Relaxed structures: Mg(0001) on TaC(110) (rock salt structure)

The metal film is strained to fit the substrate, and the learned potential PET-MAD placed it. DFT then relaxed the substrate's upper half and the film's two nearest planes, with the rest of the film rigid.

The interface (36 C, 40 Mg and 36 Ta atoms), relaxed in r2SCAN+rVV10:
112
Lattice="3.1496 4.4543 0 -12.5986 8.9085 0 0 0 29.142" pbc="T T F"
C -3.149 2.229 5.5
C 0 2.229 5.5
C -9.448 6.683 5.5
C -6.299 6.683 5.5
C -3.149 6.683 5.5
C -9.449 11.137 5.5
Ta 0 0.002 5.689
Ta -6.299 4.457 5.689
Ta -3.149 4.457 5.689
Ta 0 4.457 5.689
Ta -9.448 8.911 5.689
Ta -6.299 8.911 5.689
Ta -1.574 2.229 6.974
Ta 1.575 2.229 6.974
Ta -7.874 6.683 6.974
Ta -4.724 6.683 6.974
Ta -1.574 6.683 6.974
Ta -7.874 11.138 6.974
C -4.724 4.456 7.067
C -1.574 4.456 7.067
C 1.575 4.456 7.067
C -11.023 8.91 7.067
C -7.874 8.91 7.067
C -4.724 8.91 7.067
Ta 0 0 8.652
C -3.15 2.227 8.652
C 0 2.227 8.652
Ta -6.299 4.454 8.652
Ta -3.15 4.454 8.652
Ta 0 4.454 8.652
C -9.449 6.681 8.652
C -6.299 6.681 8.652
C -3.15 6.681 8.652
Ta -9.449 8.909 8.652
Ta -6.299 8.909 8.652
C -9.449 11.136 8.652
C -4.721 4.457 10.224
C -1.568 4.457 10.225
C 1.576 4.457 10.226
C -11.029 8.91 10.226
C -7.878 8.909 10.226
C -4.726 8.911 10.226
Ta -1.573 2.23 10.268
Ta 1.574 2.229 10.269
Ta -7.875 6.684 10.27
Ta -4.723 6.685 10.269
Ta -1.577 6.683 10.27
Ta -7.872 11.139 10.272
C 0 2.227 11.819
Ta -3.135 4.465 11.848
C -6.3 6.681 11.811
C -3.133 6.688 11.82
C -0.004 6.682 11.798
C -9.443 11.134 11.801
C -6.314 11.128 11.824
Ta -0.005 0.01 11.869
Ta 0.008 4.443 11.868
Ta -6.291 4.462 11.855
Ta -9.465 8.895 11.857
Ta -6.307 8.899 11.855
Ta -1.597 2.227 13.25
Ta -7.882 6.669 13.254
Ta -4.715 6.692 13.251
Ta -1.531 6.689 13.259
Ta -11 11.137 13.251
Ta -7.916 11.121 13.264
C -4.703 4.451 13.402
C -1.545 4.463 13.422
C 1.573 4.457 13.447
C -11.048 8.899 13.428
C -7.899 8.909 13.414
C -4.719 8.906 13.408
Mg -3.076 4.743 14.936
Mg -6.358 9.007 14.946
Mg -9.519 8.595 14.979
Mg -3.069 8.769 14.962
Mg -0.011 0.551 15.069
Mg 0.003 3.914 15.081
Mg -2.93 2.163 16.034
Mg -9.691 11.223 16.015
Mg -7.752 6.533 16.234
Mg -4.776 6.739 16.234
Mg -3.527 4.23 18.21
Mg -5.749 8.957 18.243
Mg -11.1 9.484 18.154
Mg 1.806 3.797 18.327
Mg -0.967 2.401 18.361
Mg -0.714 5.444 18.507
Mg -3.091 7.294 18.524
Mg -8.169 10.857 18.505
Mg -6.089 5.878 18.637
Mg -8.613 7.837 18.585
Mg -0.269 0.726 21.05
Mg -2.788 2.508 21.05
Mg 0.046 3.844 21.05
Mg -5.308 4.29 21.05
Mg -2.473 5.626 21.05
Mg -7.828 6.072 21.05
Mg -4.993 7.408 21.05
Mg -10.348 7.853 21.05
Mg -7.513 9.189 21.05
Mg -10.033 10.971 21.05
Mg -1.004 2.36 23.612
Mg 1.831 3.696 23.612
Mg -3.523 4.141 23.612
Mg -0.689 5.478 23.612
Mg -6.043 5.923 23.612
Mg -3.208 7.259 23.612
Mg -8.563 7.705 23.612
Mg -5.728 9.041 23.612
Mg -11.082 9.486 23.612
Mg -8.248 10.823 23.612

The substrate's slab alone (36 C and 36 Ta atoms), relaxed in r2SCAN+rVV10:
72
Lattice="3.1496 4.4543 0 -12.5986 8.9085 0 0 0 29.142" pbc="T T F"
C -3.149 2.229 5.5
C 0 2.229 5.5
C -9.448 6.683 5.5
C -6.299 6.683 5.5
C -3.149 6.683 5.5
C -9.449 11.137 5.5
Ta 0 0.002 5.689
Ta -6.299 4.457 5.689
Ta -3.149 4.457 5.689
Ta 0 4.457 5.689
Ta -9.448 8.911 5.689
Ta -6.299 8.911 5.689
Ta -1.574 2.229 6.975
Ta 1.575 2.229 6.975
Ta -7.874 6.683 6.975
Ta -4.724 6.683 6.975
Ta -1.574 6.683 6.975
Ta -7.874 11.138 6.975
C -4.724 4.456 7.068
C -1.574 4.456 7.068
C 1.575 4.456 7.068
C -11.023 8.91 7.068
C -7.874 8.91 7.068
C -4.724 8.91 7.068
Ta 0 0 8.652
C -3.15 2.227 8.652
C 0 2.227 8.652
Ta -6.299 4.454 8.652
Ta -3.15 4.454 8.652
Ta 0 4.454 8.652
C -9.449 6.681 8.652
C -6.299 6.681 8.652
C -3.15 6.681 8.652
Ta -9.449 8.909 8.652
Ta -6.299 8.909 8.652
C -9.449 11.136 8.652
C -4.724 4.454 10.233
C -1.575 4.454 10.233
C 1.575 4.454 10.233
C -11.024 8.908 10.233
C -7.874 8.908 10.233
C -4.724 8.908 10.233
Ta -1.575 2.226 10.26
Ta 1.575 2.226 10.26
Ta -7.874 6.681 10.26
Ta -4.725 6.681 10.26
Ta -1.575 6.68 10.26
Ta -7.874 11.135 10.26
C -3.15 2.227 11.828
C 0 2.227 11.828
C -9.449 6.681 11.828
C -6.299 6.681 11.828
C -3.15 6.681 11.828
C -9.449 11.136 11.828
Ta 0 0 11.916
Ta -6.299 4.455 11.916
Ta -3.15 4.455 11.916
Ta 0 4.454 11.916
Ta -9.449 8.909 11.916
Ta -6.299 8.909 11.916
Ta -1.575 2.227 13.208
Ta 1.575 2.227 13.208
Ta -7.874 6.682 13.208
Ta -4.725 6.682 13.208
Ta -1.575 6.682 13.208
Ta -7.874 11.136 13.208
C -4.724 4.454 13.397
C -1.575 4.454 13.397
C 1.575 4.454 13.397
C -11.024 8.908 13.397
C -7.874 8.908 13.397
C -4.724 8.908 13.397

The strained film alone (40 Mg atoms), relaxed in r2SCAN+rVV10:
40
Lattice="3.1496 4.4543 0 -12.5986 8.9085 0 0 0 29.142" pbc="T T F"
Mg 0.087 3.137 15.445
Mg 2.922 4.474 15.445
Mg -2.433 4.919 15.445
Mg 0.402 6.255 15.445
Mg -4.952 6.701 15.445
Mg -2.118 8.037 15.445
Mg -7.472 8.482 15.445
Mg -4.637 9.819 15.445
Mg -9.992 10.264 15.445
Mg -7.157 11.6 15.445
Mg -0.942 1.682 18.092
Mg 1.893 3.018 18.092
Mg -3.462 3.463 18.092
Mg -0.627 4.8 18.092
Mg -5.982 5.245 18.092
Mg -3.147 6.581 18.092
Mg -8.501 7.027 18.092
Mg -5.667 8.363 18.092
Mg -11.021 8.808 18.092
Mg -8.186 10.145 18.092
Mg 0.091 3.142 20.728
Mg 2.926 4.479 20.728
Mg -2.429 4.924 20.728
Mg 0.406 6.26 20.728
Mg -4.948 6.706 20.728
Mg -2.114 8.042 20.728
Mg -7.468 8.487 20.728
Mg -4.633 9.824 20.728
Mg -9.988 10.269 20.728
Mg -7.153 11.605 20.728
Mg -0.959 1.658 23.291
Mg 1.876 2.994 23.291
Mg -3.478 3.439 23.291
Mg -0.644 4.775 23.291
Mg -5.998 5.221 23.291
Mg -3.163 6.557 23.291
Mg -8.518 7.003 23.291
Mg -5.683 8.339 23.291
Mg -11.038 8.784 23.291
Mg -8.203 10.121 23.291
